Relaxed structures: I41md NbP(001) on F-43m ZnS(100)

5 cells of NbP(001) on 4 of ZnS(100), with [2-10] along [01-1]; the film is strained by +1.9% and +1.9% in the plane and −1.6% along its normal. The learned potential PET-MAD placed the film on the substrate, for up to three pairs of terminations. DFT then relaxed up to 6 Å on each side of the interface, with the rest of the substrate held and the rest of the film rigid, and the same atoms of each slab alone.

The strained slab of I41md NbP(001) alone (25 Nb and 25 P atoms), relaxed in r2SCAN+rVV10:
50
Lattice="0 7.595 0 -7.595 0 0 0 0 25.6" pbc="T T F"
Nb -6.458 0.35 6.742
Nb -1.901 1.869 6.742
Nb -4.939 3.388 6.742
Nb -0.382 4.907 6.742
Nb -3.42 6.426 6.742
P -4.18 1.11 7.48
P -7.218 2.629 7.48
P -2.661 4.148 7.48
P -5.699 5.667 7.48
P -1.142 7.186 7.48
Nb -2.66 0.35 9.406
Nb -5.699 1.869 9.406
Nb -1.141 3.389 9.406
Nb -4.18 4.908 9.406
Nb -7.218 6.426 9.406
P -0.382 1.11 10.33
P -3.42 2.629 10.33
P -6.458 4.148 10.33
P -1.901 5.667 10.33
P -4.939 7.186 10.33
Nb -4.179 1.11 12.217
Nb -7.217 2.629 12.217
Nb -2.66 4.148 12.217
Nb -5.698 5.667 12.217
Nb -1.141 7.186 12.217
P -6.459 0.35 13.129
P -1.902 1.869 13.129
P -4.94 3.388 13.129
P -0.383 4.907 13.129
P -3.421 6.426 13.129
Nb -0.384 1.104 15.004
Nb -3.421 2.623 15.004
Nb -6.46 4.142 15.004
Nb -1.903 5.661 15.004
Nb -4.941 7.18 15.004
P -2.661 0.344 15.941
P -5.699 1.863 15.941
P -1.142 3.382 15.941
P -4.18 4.901 15.941
P -7.218 6.42 15.941
Nb -6.46 0.34 17.872
Nb -1.903 1.859 17.872
Nb -4.941 3.378 17.872
Nb -0.384 4.897 17.872
Nb -3.422 6.416 17.872
P -4.18 1.102 18.712
P -7.218 2.621 18.712
P -2.661 4.14 18.712
P -5.699 5.659 18.712
P -1.142 7.178 18.712

The interface (25 Nb, 25 P, 28 S and 28 Zn atoms), relaxed in r2SCAN+rVV10:
106
Lattice="0 7.595 0 -7.595 0 0 0 0 46.08" pbc="T T F"
S -0.004 1.899 6.995
S -3.802 5.696 6.995
Zn -0.004 0.452 8.605
Zn -0.002 3.349 8.603
Zn -3.801 4.25 8.605
Zn -3.8 7.146 8.603
S -5.699 0.003 9.867
S -1.905 0.003 9.868
S -5.702 3.801 9.868
S -1.901 3.8 9.867
Zn -5.673 1.902 11.221
Zn -1.927 1.902 11.223
Zn -5.725 5.699 11.223
Zn -1.876 5.699 11.221
S -0.003 1.899 12.548
S -3.8 5.696 12.548
S -3.8 1.899 12.577
S -0.003 5.697 12.577
Zn -3.798 0 13.904
Zn 0 0 13.904
Zn -3.798 3.798 13.904
Zn 0 3.798 13.904
S -5.696 0 15.246
S -1.899 0 15.246
S -5.696 3.798 15.246
S -1.899 3.798 15.246
Zn -5.696 1.899 16.589
Zn -1.899 1.899 16.589
Zn -5.696 5.696 16.589
Zn -1.899 5.696 16.589
S -3.798 1.899 17.931
S 0 1.899 17.931
S -3.798 5.696 17.931
S 0 5.696 17.931
Zn -3.798 0 19.274
Zn 0 0 19.274
Zn -3.798 3.798 19.274
Zn 0 3.798 19.274
S -5.692 3.846 20.641
S -1.898 3.905 20.586
S -5.697 7.487 20.586
S -1.902 7.546 20.64
Zn -5.717 1.825 21.794
Zn -1.873 1.972 21.794
Zn -5.642 5.719 22.113
Zn -1.949 5.673 22.112
S -3.796 1.901 23.039
S -7.592 1.898 23.109
S -7.593 5.696 23.448
S -3.795 5.696 23.594
Zn -0.358 0.12 24.657
Zn -3.225 0.296 24.676
Zn -4.367 3.507 24.677
Zn -7.232 3.677 24.658
S -5.619 0.717 25.314
S -1.973 3.083 25.311
Nb -1.532 1.208 26.986
Nb -6.051 2.599 26.988
Nb -7.589 5.703 26.955
Nb -2.99 4.176 27.13
Nb -4.593 7.228 27.133
P -5.359 4.934 27.868
P -2.224 6.469 27.868
P -6.918 0.382 27.956
P -3.791 1.905 27.962
P -0.665 3.428 27.954
Nb -3.033 0.387 29.8
Nb -7.588 1.905 29.847
Nb -4.548 3.423 29.8
Nb -1.499 4.955 29.815
Nb -6.082 6.45 29.816
P -5.312 1.141 30.743
P -2.27 2.67 30.743
P -6.824 4.189 30.748
P -3.791 5.702 30.73
P -0.758 7.216 30.748
Nb -6.829 0.386 32.63
Nb -3.791 1.905 32.63
Nb -0.752 3.424 32.63
Nb -5.31 4.943 32.63
Nb -2.272 6.462 32.63
P -1.511 1.146 33.542
P -6.068 2.665 33.542
P -3.03 4.184 33.542
P -7.587 5.703 33.542
P -4.549 7.222 33.542
Nb -5.303 1.147 35.417
Nb -2.265 2.666 35.417
Nb -6.822 4.185 35.417
Nb -3.784 5.704 35.417
Nb -0.746 7.223 35.417
P -3.024 0.386 36.354
P -7.581 1.905 36.354
P -4.543 3.424 36.354
P -1.505 4.943 36.354
P -6.062 6.462 36.354
Nb -1.501 1.147 38.286
Nb -6.058 2.666 38.286
Nb -3.02 4.185 38.286
Nb -7.577 5.704 38.286
Nb -4.539 7.223 38.286
P -6.82 0.386 39.126
P -3.782 1.905 39.126
P -0.744 3.424 39.126
P -5.301 4.943 39.126
P -2.263 6.462 39.126
